Relaxed surfaces of YGe3 (Cmcm)

Miller indices refer to the conventional cell with roughly a = 4.0 Å, b = 20.7 Å, c = 3.9 Å. A slab's termination, or an adsorbate's site, needn't be the most stable one. Unless it was free, the lattice is the bulk crystal's, which may come from another functional.

A (010) slab (6 Ge and 2 Y atoms), relaxed in RPBE with the first 4 atoms held:
8
Lattice="3.9602 0 0 0 4.093 0 0 0 23.6463" pbc="T T F"
Y 2.97 0 6.709
Ge 0.99 2.046 7.209
Ge 2.97 2.046 8.984
Y 0.99 0 9.902
Ge 0.99 2.046 12.149
Ge 2.97 0 12.257
Ge 0.99 2.046 14.689
Ge 2.97 0 14.805

A (010) slab with O added as an adsorbate (24 Ge, 1 O and 8 Y atoms), relaxed in RPBE with the first 16 atoms held:
33
Lattice="0 8.186 0 -7.9203 -4.093 0 0 0 23.6463" pbc="T T F"
Ge -6.93 -2.046 6.435
Ge -4.95 0 6.376
Ge -0.99 0 6.376
Ge -6.93 2.046 6.435
Ge -2.97 2.046 6.435
Ge -4.95 4.093 6.376
Ge -0.99 4.093 6.376
Ge -2.97 6.139 6.435
Ge -4.95 0 8.926
Ge -0.99 0 8.926
Ge -4.95 4.093 8.926
Ge -0.99 4.093 8.926
Ge -6.93 -2.046 8.974
Ge -6.93 2.046 8.974
Ge -2.97 2.046 8.974
Ge -2.97 6.139 8.974
Y -6.966 -0.012 11.274
Y -2.934 0.01 11.274
Y -6.966 4.103 11.274
Y -2.934 4.081 11.274
Ge -5.048 -2.048 12.113
Ge -4.853 2.045 12.113
Ge -0.99 6.139 12.135
Ge -0.99 2.045 12.38
Ge -6.821 2.045 13.723
Ge -3.079 6.138 13.723
Ge -6.991 -2.047 14.102
Ge -2.909 2.046 14.102
Y -4.95 -0.001 14.412
Y -4.951 4.092 14.412
Y -0.99 -0.312 14.802
Y -0.99 4.403 14.802
O -0.99 6.138 15.977

A (010) slab (24 Ge and 8 Y atoms), relaxed in RPBE with the first 16 atoms held:
32
Lattice="0 8.186 0 -7.9203 -4.093 0 0 0 23.6463" pbc="T T F"
Ge -6.93 -2.046 6.435
Ge -4.95 0 6.376
Ge -0.99 0 6.376
Ge -6.93 2.046 6.435
Ge -2.97 2.046 6.435
Ge -4.95 4.093 6.376
Ge -0.99 4.093 6.376
Ge -2.97 6.139 6.435
Ge -4.95 0 8.926
Ge -0.99 0 8.926
Ge -4.95 4.093 8.926
Ge -0.99 4.093 8.926
Ge -6.93 -2.046 8.974
Ge -6.93 2.046 8.974
Ge -2.97 2.046 8.974
Ge -2.97 6.139 8.974
Y -6.93 -0.001 11.272
Y -2.97 -0.001 11.272
Y -6.93 4.092 11.272
Y -2.97 4.092 11.272
Ge -0.99 6.139 12.146
Ge -4.951 -2.048 12.15
Ge -4.95 2.045 12.15
Ge -0.99 2.045 12.157
Ge -6.931 -2.047 13.934
Ge -6.93 2.045 13.93
Ge -2.97 2.046 13.934
Ge -2.971 6.138 13.93
Y -4.95 -0.001 14.431
Y -0.99 -0.002 14.431
Y -4.951 4.092 14.431
Y -0.99 4.092 14.431
